Relaxed crystal structures

Si2Te (Pmmn), relaxed in r2SCAN:
{"group": "Pmmn", "origin": 2, "cell": {"a": 3.984, "b": 5.665, "c": 6.955}, "sites": [["Si", "4e", 0.25, 0.5426, 0.0883], ["Te", "2a", 0.25, 0.25, 0.3656]]}

Si2Te (Cmcm), relaxed in r2SCANh:
{"group": "Cmcm", "cell": {"a": 3.981, "b": 20.973, "c": 3.827}, "sites": [["Si", "4c", 0, 0.0328, 0.25], ["Si", "4c", 0, 0.5948, 0.25], ["Te", "4c", 0, 0.327, 0.25]]}
